Relaxed structures from a DFT study of these cases:
- an O vacancy with added 2 H near the interface of amorphous Al2O3 on amorphous InGaZn4O7
- an O vacancy near the interface of amorphous Al2O3 on amorphous InGaZn4O7

They can include metastable forms and reference structures, such as a clean host or a free molecule. Learned potentials proposed many of the starting structures, and made any amorphous part.

A periodic cell (Al52Ga11H2In11O154Zn44, charge +2), relaxed in r2SCAN:
274
Lattice="11 0 0 0 11 0 0 0 25.5228" pbc="T T T"
Zn 0.553 1.413 0.077
Al 3.62 1.391 0.119
Zn 2.452 6.856 0.121
Zn 5.128 8.599 0.098
O 5.684 4.025 0.217
Zn 3.682 4.363 0.192
O 2.206 0.359 0.269
O 6.934 9.63 0.282
Ga 6.624 0.436 0.368
O 8.838 7.846 0.376
Al 10.655 4.747 0.467
In 7.38 5.654 0.721
Zn 10.725 7.967 0.744
O 3.254 8.776 0.721
O 5.934 7.257 1.249
Zn 8.649 2.134 1.348
O 3.035 5.652 1.461
O 4.066 1.898 1.744
O 10.459 1.505 1.788
O 6.89 1.187 2.015
O 7.865 3.752 2.099
In 7.707 8.37 2.108
In 5.825 3.108 2.306
O 10.813 4.622 2.26
O 0.93 7.654 2.284
Zn 4.53 6.543 2.374
Zn 1.425 5.758 2.592
O 8.149 6.39 2.597
Zn 2.51 8.888 2.591
Zn 10.745 10.85 2.733
Ga 3.071 0.953 3.028
O 9.573 9.281 2.951
Zn 0.32 2.79 3.104
O 1.716 10.63 3.065
O 4.96 4.857 3.26
In 8.952 4.762 3.632
O 3.859 7.892 3.646
O 6.983 9.567 3.594
Zn 10.633 7.787 3.748
Zn 6.321 0.568 3.813
O 2.171 2.436 3.758
O 4.396 10.972 3.831
O 5.577 2.471 4.361
O 2.016 5.469 4.461
Zn 5.349 8.9 4.451
In 3.483 3.844 4.578
Ga 8.69 9.999 4.572
O 10.326 0.145 4.745
O 10.241 3.315 4.724
Zn 5.844 5.707 4.772
O 9.969 6.297 4.944
Zn 2.674 7.292 5.103
O 1.004 8.405 5.053
Zn 1.119 10.364 5.055
O 7.706 0.412 5.313
O 7.629 4.962 5.331
O 6.411 7.35 5.543
Zn 4.301 0.443 5.718
In 0.413 4.817 5.704
O 8.985 8.629 5.778
Zn 9.461 1.567 5.862
Ga 8.191 6.839 5.873
O 4.687 4.64 6.031
O 2.437 0.168 6.231
In 6.481 3.205 6.167
O 5.167 9.735 6.19
O 1.838 3.535 6.65
In 10.768 7.991 6.737
O 3.319 7.722 6.864
Zn 6.708 10.803 6.901
O 5.401 1.433 7.025
Zn 1.508 1.627 6.955
O 8.205 2.387 7.147
Zn 5.372 8.12 7.21
O 0.602 6.128 7.405
Zn 2.776 9.556 7.465
O 10.724 1.443 7.593
O 8.799 6.893 7.71
O 0.814 9.355 7.812
Zn 4.691 5.099 7.901
O 6.247 4.006 8.194
Zn 2.362 6.772 8.209
Zn 4.225 1.172 8.539
Zn 9.69 2.832 8.503
Ga 1.974 3.787 8.494
O 5.604 6.732 8.507
O 6.815 9.657 8.462
Zn 0.05 10.866 8.698
Zn 6.984 2.306 8.768
Zn 7.29 5.601 8.812
Zn 10.245 5.676 8.872
O 3.865 10.289 8.931
O 2.584 2.108 8.962
O 3.133 5.079 9.081
In 8.385 8.496 9.133
O 8.786 4.454 9.304
O 0.405 3.982 9.406
O 9.522 10.133 9.778
O 5.663 1.397 9.925
O 2.449 7.666 9.876
O 8.584 2.027 10.07
Zn 5.709 10.246 10.06
O 10.401 7.127 10.17
Zn 5.5 7.31 10.339
O 1.159 10.982 10.339
O 7.501 7.07 10.384
In 2.837 9.61 10.668
Ga 8.56 0.381 10.858
Ga 1.042 7.269 10.938
In 2.157 1.698 11.026
Ga 8.419 3.671 11.058
Zn 3.476 5.109 11.066
O 4.758 8.852 11.245
O 6.59 3.896 11.295
Zn 0.415 4.349 11.331
Ga 5.407 2.46 11.376
O 7.12 10.46 11.412
Zn 10.796 9.995 11.454
Zn 8.961 6.894 11.646
O 3.719 3.221 11.653
O 9.631 4.913 11.792
O 3.475 0.292 11.86
O 4.87 6.148 11.898
O 1.688 5.788 11.985
O 1.159 8.735 12.034
O 0.706 2.645 12.228
O 9.733 0.378 12.298
O 9.343 8.566 12.628
Zn 6.426 5.316 12.656
O 8.393 2.629 12.841
Zn 4.622 7.829 12.909
Zn 7.771 9.613 12.981
O 5.587 1.646 13.146
Ga 10.119 1.989 13.176
Al 4.101 0.554 13.453
O 7.998 6.162 13.493
Zn 9.678 5.282 13.728
Zn 10.924 8.451 13.658
Al 1.998 6.119 13.788
Zn 4.19 3.312 13.893
O 3.006 7.567 14.027
O 6.314 8.229 13.982
Ga 7.036 2.52 14.065
Zn 1.499 2.706 14.156
O 3.107 1.667 14.298
O 6.097 4.149 14.252
O 2.624 4.53 14.264
O 0.309 6.586 14.34
O 10.37 3.697 14.384
O 4.205 10.006 14.428
O 0.081 1.312 14.579
O 1.095 9.6 14.703
O 7.146 10.568 14.659
Al 7.577 7.237 14.806
Al 2.731 9.018 14.993
Al 5.81 9.52 15.094
Al 0.312 10.927 15.517
O 7.637 1.934 15.726
O 8.924 7.928 15.677
Al 8.09 0.254 15.936
O 4.521 3.295 16.019
Al 5.837 4.801 15.977
Al 10.566 3.736 16.098
Al 2.904 4.479 16.107
O 4.31 5.731 16.125
O 6.721 6.426 16.083
O 9.686 10.499 16.087
O 1.335 3.309 16.209
Al 0.289 6.633 16.173
O 1.919 6.099 16.377
O 10.059 5.417 16.598
O 6.156 8.956 16.73
O 2.781 9.189 16.772
O 4.768 0.22 16.948
O 7.359 4.234 16.927
Al 9.591 8.914 16.921
O 1.237 0.332 16.966
O 0.192 8.143 17.133
Al 4.655 2.034 17.209
O 9.72 2.777 17.259
Al 1.413 2.032 17.433
Al 7.791 2.584 17.53
Al 3.012 10.877 17.508
O 7.551 0.156 17.642
Al 8.524 5.393 17.592
Al 3.452 6.24 17.641
Al 6.332 7.372 17.603
O 3.072 1.687 17.867
O 3.095 4.502 17.944
Al 5.95 10.339 17.979
O 6.004 2.537 18.217
Al 1.648 8.644 18.201
O 5.026 6.577 18.486
O 7.756 6.732 18.469
O 9.141 9.425 18.563
O 0.85 2.838 18.84
O 2.502 7.245 18.783
Al 8.816 0.215 19.127
O 9.088 4.627 19.122
O 5.465 9.116 19.136
O 2.683 10.099 19.134
O 8.533 1.982 19.158
Al 10.033 3.094 19.216
H 5.562 0.498 19.321
Al 2.345 3.803 19.34
O 0.576 8.893 19.675
Al 5.637 3.246 19.796
Al 9.868 8.552 19.913
O 1.349 5.111 19.987
O 10.372 0.351 20.075
O 3.836 3.162 20.129
O 6.474 4.775 20.056
Al 8.132 5.71 20.241
Al 5.346 6.157 20.2
Al 4.069 9.395 20.173
H 7.21 9.747 20.218
O 9.44 6.976 20.417
Al 2.321 6.671 20.484
Al 0.928 10.468 20.454
O 7.571 10.634 20.456
O 3.791 5.717 20.843
Al 6.028 0.542 20.952
O 1.59 1.01 21.037
O 10.576 3.182 21.005
O 5.821 2.234 21.221
O 6.321 7.126 21.243
O 3.106 8.308 21.197
O 4.804 10.385 21.443
Al 0.709 4.535 21.544
O 9.29 9.15 21.473
Al 10.833 1.539 21.649
Al 4.002 2.764 21.888
O 8.477 5.646 22.097
O 1.592 6.232 22.072
O 2.258 3.683 22.224
Al 8.983 7.413 22.165
O 9.178 1.158 22.343
O 0.718 10.168 22.305
Al 8.463 10.483 22.269
Al 3.342 5.322 22.646
Al 2.076 0.522 22.696
O 6.802 0.325 22.792
O 3.736 1.275 22.761
O 4.715 4.077 22.904
Al 6.042 7.259 23.012
Al 3.41 8.306 22.989
O 10.838 4.739 23.146
O 4.271 6.747 23.189
O 10.427 7.564 23.245
O 7.644 8.106 23.229
Al 4.785 10.761 23.271
O 0.845 1.69 23.4
Al 7.872 1.718 23.412
O 7.606 3.447 23.385
Al 9.006 4.657 23.425
Al 10.788 9.298 23.527
O 2.988 10.123 23.552
Al 0.795 6.417 23.678
O 5.126 8.928 23.652
O 9.181 10.04 23.878
Al 1.596 3.407 23.982
Al 6.09 4.281 23.969
O 1.999 7.915 24.059
O 2.346 5.178 24.218
O 6.605 5.936 24.173
Al 8.145 8.895 24.702
O 3.034 2.797 24.873
O 5.011 0.491 24.982
O 7.989 1.413 25.13
Al 2.158 9.669 25.133
O 9.063 4.841 25.207
O 0.391 9.54 25.206
O 0.488 3.348 25.404
O 0.406 6.269 25.479

A periodic cell (Al52Ga11H2In11O154Zn44), relaxed in r2SCAN:
274
Lattice="11 0 0 0 11 0 0 0 25.5228" pbc="T T T"
Al 3.575 1.41 0.083
Zn 3.62 4.413 0.105
Zn 5.08 8.567 0.141
O 2.13 0.389 0.152
O 5.61 4.049 0.177
Zn 2.332 6.931 0.242
O 8.764 7.838 0.33
O 6.88 9.624 0.315
Ga 6.574 0.427 0.448
Zn 0.592 1.49 0.35
Al 10.632 4.677 0.403
In 7.356 5.644 0.716
O 3.213 8.813 0.746
Zn 10.635 7.886 0.766
O 5.906 7.225 1.279
Zn 8.589 2.145 1.435
O 2.998 5.638 1.44
O 3.997 1.891 1.722
O 10.394 1.507 1.881
O 6.84 1.202 2.076
O 7.77 3.78 2.087
In 7.685 8.351 2.12
O 10.815 4.522 2.184
O 0.927 7.586 2.242
In 5.732 3.113 2.338
Zn 4.489 6.504 2.398
O 8.222 6.387 2.542
Zn 1.394 5.672 2.611
Zn 2.474 8.866 2.63
Zn 10.721 10.811 2.767
O 9.561 9.238 2.958
O 1.7 10.627 3.024
Ga 3.069 0.94 3.052
Zn 0.306 2.764 3.203
O 4.891 4.836 3.304
In 8.92 4.742 3.623
O 6.981 9.552 3.615
Zn 10.634 7.736 3.725
O 3.838 7.875 3.652
O 2.151 2.398 3.792
O 4.405 10.933 3.803
Zn 6.335 0.559 3.856
O 5.526 2.436 4.399
O 1.957 5.454 4.481
Zn 5.309 8.919 4.452
Ga 8.691 9.963 4.603
O 10.181 3.303 4.735
In 3.414 3.828 4.693
O 10.327 0.105 4.763
Zn 5.805 5.71 4.797
O 9.93 6.294 4.922
O 1.016 8.407 5
Zn 2.66 7.247 5.118
Zn 1.14 10.369 5.061
O 7.717 0.394 5.332
O 7.595 4.948 5.309
O 6.418 7.36 5.526
Zn 4.353 0.52 5.678
In 0.348 4.818 5.769
Zn 9.463 1.565 5.857
Ga 8.196 6.82 5.879
O 8.978 8.629 5.856
O 4.698 4.645 6.073
O 2.488 0.205 6.174
In 6.489 3.212 6.18
O 5.125 9.742 6.211
O 1.896 3.556 6.623
In 10.818 8.044 6.724
Zn 1.543 1.647 6.925
O 3.347 7.692 6.861
Zn 6.715 10.779 6.915
O 5.457 1.427 7.034
O 8.23 2.397 7.158
Zn 5.405 8.086 7.185
O 0.594 6.186 7.448
Zn 2.915 9.586 7.365
O 10.76 1.446 7.564
O 8.729 6.794 7.722
O 0.937 9.391 7.758
Zn 4.697 5.091 7.942
O 6.25 3.985 8.228
Zn 2.363 6.816 8.237
Zn 4.269 1.19 8.527
Zn 9.736 2.853 8.476
Ga 2.004 3.815 8.475
O 5.617 6.726 8.516
O 6.876 9.634 8.46
Zn 0.094 10.858 8.628
Zn 7.035 2.291 8.769
Zn 7.308 5.588 8.782
O 2.646 2.144 8.946
Zn 10.233 5.693 8.885
O 3.938 10.293 8.904
O 3.133 5.111 9.115
In 8.449 8.451 9.109
O 8.797 4.438 9.32
O 0.422 3.977 9.376
O 9.597 10.113 9.779
O 5.711 1.368 9.92
O 2.397 7.685 9.931
Zn 5.756 10.216 10.019
O 8.659 1.999 10.088
O 1.261 0.002 10.261
O 10.319 7.132 10.252
Zn 5.533 7.294 10.345
O 7.509 7.095 10.417
In 2.904 9.607 10.607
Ga 8.605 0.338 10.831
In 2.235 1.724 10.992
Ga 8.471 3.649 11.049
Ga 0.99 7.25 10.978
Zn 3.481 5.107 11.086
O 4.793 8.844 11.239
O 6.65 3.834 11.309
Zn 0.449 4.311 11.303
Ga 5.468 2.414 11.378
Zn 10.945 10.131 11.374
O 7.147 10.46 11.396
O 3.794 3.21 11.682
Zn 8.889 6.872 11.729
O 9.677 4.869 11.792
O 3.486 0.273 11.852
O 4.897 6.128 11.903
O 1.682 5.764 11.994
O 0.983 8.713 12.074
O 0.729 2.585 12.191
O 9.735 0.271 12.329
Zn 6.424 5.253 12.643
O 8.469 2.597 12.908
Zn 4.705 7.816 12.921
Zn 7.617 9.708 13.035
O 5.659 1.564 13.138
Ga 10.173 1.918 13.139
O 8.944 8.313 13.222
Al 4.138 0.541 13.432
O 7.988 6.006 13.494
Zn 9.691 5.204 13.719
Zn 10.789 8.475 13.652
Al 2 6.105 13.794
Zn 4.232 3.305 13.854
O 3.003 7.561 13.907
Ga 7.087 2.434 14.093
Zn 1.541 2.717 14.134
O 6.284 8.27 14.066
O 6.134 4.056 14.219
O 3.16 1.671 14.282
O 2.686 4.525 14.255
O 0.326 6.624 14.342
O 10.572 3.739 14.383
O 4.198 10.004 14.384
O 0.12 1.326 14.563
Al 7.785 7.359 14.632
O 1.045 9.615 14.629
Al 2.692 9.015 14.825
O 7.094 10.568 14.786
Al 5.741 9.529 15.239
Al 0.323 10.94 15.495
O 7.693 1.903 15.801
Al 5.936 4.803 15.888
O 6.85 6.408 15.905
O 8.938 7.886 15.889
O 4.612 3.288 16.028
Al 8.076 0.208 16.05
Al 10.735 3.789 16.094
Al 3.009 4.465 16.097
O 4.409 5.733 16.088
O 9.708 10.518 16.107
O 1.47 3.302 16.241
Al 0.368 6.693 16.16
O 2 6.114 16.303
O 10.193 5.444 16.615
O 2.828 9.136 16.564
O 4.921 0.143 16.856
O 1.317 0.355 16.882
O 7.443 4.264 16.885
O 6.104 8.889 16.875
Al 9.674 8.96 16.987
O 0.279 8.194 17.148
Al 4.808 1.983 17.163
O 9.846 2.863 17.237
Al 3.106 10.825 17.279
Al 6.431 7.227 17.42
Al 1.57 2.016 17.455
Al 7.912 2.651 17.519
Al 8.629 5.426 17.522
Al 3.512 6.29 17.578
O 7.566 0.032 17.744
O 3.226 1.606 17.778
O 3.17 4.554 17.936
Al 1.759 8.693 18.147
Al 5.961 10.277 18.112
O 6.124 2.52 18.214
O 5.1 6.625 18.417
O 7.799 6.707 18.429
O 9.32 9.518 18.635
O 2.527 7.246 18.717
O 2.83 9.998 18.797
O 1.003 2.809 18.884
O 8.696 1.973 19.078
Al 10.148 3.129 19.139
O 9.119 4.626 19.072
Al 8.803 0.213 19.259
H 5.558 0.483 19.332
Al 2.42 3.929 19.367
O 5.26 9.174 19.375
Al 5.685 3.23 19.775
O 0.656 8.858 19.751
O 1.301 5.191 19.909
Al 9.926 8.533 19.937
O 6.471 4.796 20.041
H 5.8 8.687 20.037
O 3.887 3.161 20.099
Al 5.322 6.177 20.131
Al 8.148 5.699 20.178
O 10.519 0.478 20.33
Al 2.302 6.783 20.44
O 9.433 6.978 20.411
Al 3.673 9.836 20.368
O 7.701 10.821 20.59
O 3.746 5.742 20.741
Al 0.808 10.312 20.75
O 2.367 0.077 20.942
O 10.553 3.261 20.94
Al 6.134 0.498 20.988
O 5.847 2.21 21.203
O 6.236 7.229 21.157
O 3.027 8.38 21.22
Al 0.686 4.622 21.476
O 9.416 9.181 21.505
O 4.888 10.404 21.54
Al 10.606 1.69 21.734
Al 4.084 2.745 21.861
O 1.556 6.28 22.02
O 2.27 3.753 22.089
O 8.422 5.666 22.059
Al 8.991 7.426 22.161
Al 8.442 10.516 22.238
O 9.107 1.244 22.5
O 0.663 10.241 22.533
Al 3.312 5.328 22.562
Al 2.183 0.449 22.677
O 3.771 1.326 22.838
O 6.756 0.341 22.925
O 4.705 4.106 22.853
O 0.946 1.769 22.957
Al 6.012 7.294 22.961
Al 3.403 8.31 22.997
O 10.796 4.763 23.072
O 4.25 6.744 23.095
O 7.627 8.132 23.156
O 10.409 7.558 23.274
Al 4.864 10.769 23.324
O 7.549 3.468 23.401
Al 8.959 4.677 23.394
Al 7.778 1.734 23.529
Al 10.694 9.298 23.635
O 3.041 10.1 23.591
Al 0.808 6.413 23.667
O 5.142 8.887 23.698
Al 1.574 3.386 23.839
O 9.1 10.054 23.9
Al 6.046 4.33 23.957
O 2.296 5.159 24.132
O 6.575 5.981 24.139
O 2.005 7.899 24.087
Al 8.046 8.9 24.682
O 2.94 2.811 24.857
O 4.978 0.481 25.04
Al 2.112 9.654 25.124
O 7.923 1.44 25.23
O 0.362 3.251 25.2
O 9.034 4.843 25.171
O 0.35 9.467 25.285
O 0.379 6.214 25.454

A periodic cell (Al52Ga11H2In11O154Zn44), relaxed in r2SCAN:
274
Lattice="11 0 0 0 11 0 0 0 25.5228" pbc="T T T"
Al 3.588 1.373 0.042
O 5.505 3.894 0.145
Zn 3.556 4.4 0.089
O 8.54 7.739 0.163
Zn 0.538 1.347 0.297
Al 10.631 4.571 0.378
Zn 5.055 8.616 0.403
Ga 6.603 0.478 0.547
Zn 2.159 6.999 0.457
Zn 10.46 7.864 0.586
O 6.96 9.704 0.566
In 7.503 5.758 0.699
O 3.178 8.858 0.792
O 2.961 5.601 1.44
O 5.96 7.181 1.395
Zn 8.595 2.251 1.523
O 3.929 1.861 1.691
O 10.395 1.516 1.861
O 6.832 1.336 2.137
O 7.713 3.929 2.066
O 0.871 7.57 2.098
In 7.718 8.405 2.146
O 10.823 4.449 2.151
In 5.661 3.171 2.319
Zn 4.442 6.491 2.412
O 8.601 6.519 2.496
Zn 1.342 5.635 2.632
Zn 2.365 8.889 2.7
Zn 10.733 10.847 2.833
O 1.678 10.678 2.926
O 9.541 9.298 2.958
Ga 3.042 0.939 3.068
Zn 0.318 2.743 3.205
O 4.85 4.854 3.343
In 8.923 4.783 3.638
Zn 10.537 7.683 3.59
O 3.797 7.89 3.631
O 6.959 9.564 3.663
O 2.151 2.415 3.805
O 4.412 10.941 3.78
Zn 6.329 0.582 3.866
O 5.436 2.458 4.428
O 1.933 5.454 4.481
Zn 5.238 8.977 4.451
Ga 8.664 9.988 4.627
O 10.165 3.322 4.716
In 3.4 3.827 4.737
O 10.3 0.126 4.799
Zn 5.739 5.766 4.836
O 0.979 8.393 4.843
O 9.939 6.323 4.996
Zn 2.626 7.256 5.106
O 7.688 0.428 5.349
O 7.558 5.008 5.274
Zn 1.023 10.329 5.326
Zn 4.369 0.64 5.637
O 6.381 7.406 5.551
In 0.343 4.8 5.788
Zn 9.451 1.601 5.867
Ga 8.156 6.854 5.899
O 8.942 8.655 5.876
O 2.522 0.299 6.132
O 4.683 4.675 6.11
In 6.476 3.26 6.183
O 5.033 9.794 6.221
O 1.914 3.588 6.647
In 10.809 7.97 6.612
O 3.328 7.716 6.837
Zn 6.664 10.801 6.906
Zn 1.554 1.678 6.96
O 5.467 1.47 7.063
O 8.23 2.467 7.135
Zn 5.409 8.137 7.213
Zn 3.001 9.644 7.304
O 0.62 6.193 7.446
O 0.879 9.552 7.399
O 10.757 1.49 7.562
O 8.735 6.816 7.727
Zn 4.711 5.123 7.982
O 6.267 4.022 8.244
Zn 2.391 6.819 8.228
O 6.794 9.611 8.418
Zn 4.265 1.196 8.543
Zn 9.737 2.887 8.477
Ga 2.022 3.844 8.504
O 5.624 6.761 8.536
Zn 0.099 10.851 8.586
Zn 7.024 2.307 8.747
Zn 7.329 5.612 8.81
O 2.636 2.152 8.941
Zn 10.276 5.718 8.906
O 3.908 10.312 8.926
In 8.396 8.478 9.07
O 3.152 5.129 9.155
O 8.829 4.467 9.331
O 0.444 4.001 9.405
O 9.575 10.111 9.681
O 5.718 1.375 9.922
O 2.412 7.718 9.886
Zn 5.736 10.223 10.036
O 8.623 2.024 10.052
O 10.453 7.14 10.244
O 1.206 10.971 10.228
O 7.554 7.096 10.41
Zn 5.564 7.306 10.374
In 2.884 9.62 10.651
Ga 8.6 0.348 10.767
In 2.173 1.704 10.963
Ga 1.093 7.258 11.037
Ga 8.477 3.669 11.05
Zn 3.503 5.126 11.145
O 6.659 3.857 11.347
Zn 0.461 4.382 11.33
O 4.793 8.854 11.252
Zn 10.854 9.997 11.335
O 7.191 10.397 11.344
Ga 5.469 2.435 11.367
O 3.794 3.215 11.666
Zn 9.003 6.938 11.683
O 9.665 4.91 11.806
O 3.457 0.312 11.852
O 4.954 6.135 11.928
O 1.726 5.775 12.062
O 1.179 8.799 12.051
O 9.777 0.345 12.197
O 0.754 2.646 12.173
Zn 6.49 5.28 12.692
O 9.339 8.545 12.783
O 8.495 2.628 12.894
Zn 4.718 7.829 12.932
Zn 7.774 9.624 12.978
O 5.664 1.561 13.115
Ga 10.203 1.928 13.073
Al 4.118 0.552 13.434
O 8.03 6.155 13.525
Zn 9.723 5.266 13.722
Zn 0.013 8.589 13.672
Zn 4.236 3.329 13.789
Al 2.013 6.092 13.944
O 3.026 7.543 13.898
Ga 7.101 2.413 14.056
Zn 1.564 2.712 14.142
O 6.315 8.277 14.093
O 3.213 1.708 14.321
O 6.136 4.035 14.267
O 2.727 4.484 14.271
O 0.263 6.67 14.28
O 0.178 1.278 14.442
O 10.591 3.765 14.389
O 4.215 9.995 14.352
O 7.207 10.566 14.641
Al 7.623 7.276 14.809
O 1.228 9.634 14.841
Al 2.845 8.938 14.939
Al 5.778 9.67 15.189
Al 0.37 0.009 15.548
O 7.759 1.889 15.749
Al 8.157 0.199 15.928
O 8.895 7.883 15.867
Al 5.864 4.7 15.963
O 6.844 6.281 16.038
O 9.726 10.434 15.965
Al 10.75 3.783 16.098
Al 3.007 4.46 16.147
O 4.401 5.742 16.075
O 1.902 6.062 16.089
Al 0.261 6.686 16.086
O 4.572 3.283 16.156
O 1.492 3.309 16.27
O 5.275 0.182 16.549
O 10.118 5.436 16.605
O 3.127 8.466 16.612
O 6.157 8.836 16.762
O 7.324 4.129 17.014
Al 9.68 8.964 16.952
O 0.884 0.563 17.061
Al 4.767 1.804 17.055
O 0.272 8.186 17.074
O 9.8 2.905 17.235
Al 3.424 6.563 17.374
Al 1.579 2.039 17.499
Al 7.902 2.503 17.512
Al 8.556 5.309 17.521
Al 6.394 7.226 17.485
O 7.721 10.998 17.683
Al 1.849 8.678 17.832
Al 6.09 10.27 17.824
O 3.237 1.554 17.934
O 3.113 4.768 17.957
O 6.08 2.238 18.242
O 7.706 6.568 18.463
O 4.966 6.852 18.462
O 2.35 7.23 18.645
O 9.432 9.439 18.668
O 1.054 2.958 18.906
O 2.06 10.047 18.873
O 8.75 1.893 19.075
Al 10.161 3.084 19.094
O 9.118 4.573 19.106
H 4.725 0.018 19.219
Al 3.127 0.38 19.247
Al 8.961 0.152 19.253
O 6.108 9.21 19.318
Al 2.459 4.211 19.461
Al 5.62 3.139 19.688
H 6.896 9.499 19.838
O 6.342 4.752 19.988
Al 5.124 6.045 20.041
Al 9.951 8.482 20.044
O 3.84 3.112 20.083
O 1.089 5.29 20.079
Al 8.1 5.616 20.13
O 0.662 8.376 20.203
O 10.613 0.249 20.287
Al 1.963 6.956 20.348
O 9.187 7.02 20.413
Al 1.105 10.108 20.503
O 3.529 5.635 20.626
O 7.731 10.82 20.588
Al 4.923 8.739 20.672
O 2.345 0.428 20.832
O 10.505 3.025 20.921
O 3.225 8.412 21.01
O 5.8 2.134 21.119
O 5.801 7.268 21.163
Al 6.268 0.511 21.306
Al 0.551 4.341 21.437
O 9.466 9.164 21.61
Al 10.737 1.449 21.68
O 5.22 10.148 21.651
Al 4.074 2.69 21.858
O 2.197 3.737 22.039
O 8.332 5.544 21.999
O 1.796 6.645 22.149
Al 8.975 7.304 22.174
Al 8.498 10.484 22.27
O 0.872 10.077 22.416
O 9.24 1.142 22.548
Al 3.259 5.358 22.525
Al 2.278 0.34 22.652
O 3.896 1.172 22.783
O 4.678 4.114 22.785
Al 2.901 8.067 22.79
O 1.027 1.657 22.935
O 6.872 0.383 22.997
O 10.756 4.793 22.956
O 7.59 7.964 23.003
O 4.175 6.853 23.141
Al 5.936 7.235 23.104
O 10.396 7.47 23.245
Al 8.914 4.604 23.348
O 7.532 3.37 23.385
Al 10.622 9.255 23.49
O 3.193 9.837 23.491
Al 4.932 10.535 23.459
Al 7.958 1.69 23.641
Al 0.781 6.343 23.691
Al 1.608 3.289 23.818
O 8.967 9.934 23.913
Al 6.002 4.218 23.986
O 2.233 5.095 24.074
O 5.686 8.895 24.063
O 6.512 5.879 24.161
O 1.883 7.862 24.251
Al 7.691 8.873 24.585
O 3.016 2.771 24.75
O 5.018 0.426 25.074
O 0.366 3.162 25.129
O 9.036 4.729 25.116
Al 2.074 9.568 25.072
O 0.262 9.498 25.173
O 8.01 1.435 25.331
O 2.137 0.354 25.385
O 0.289 6.135 25.434
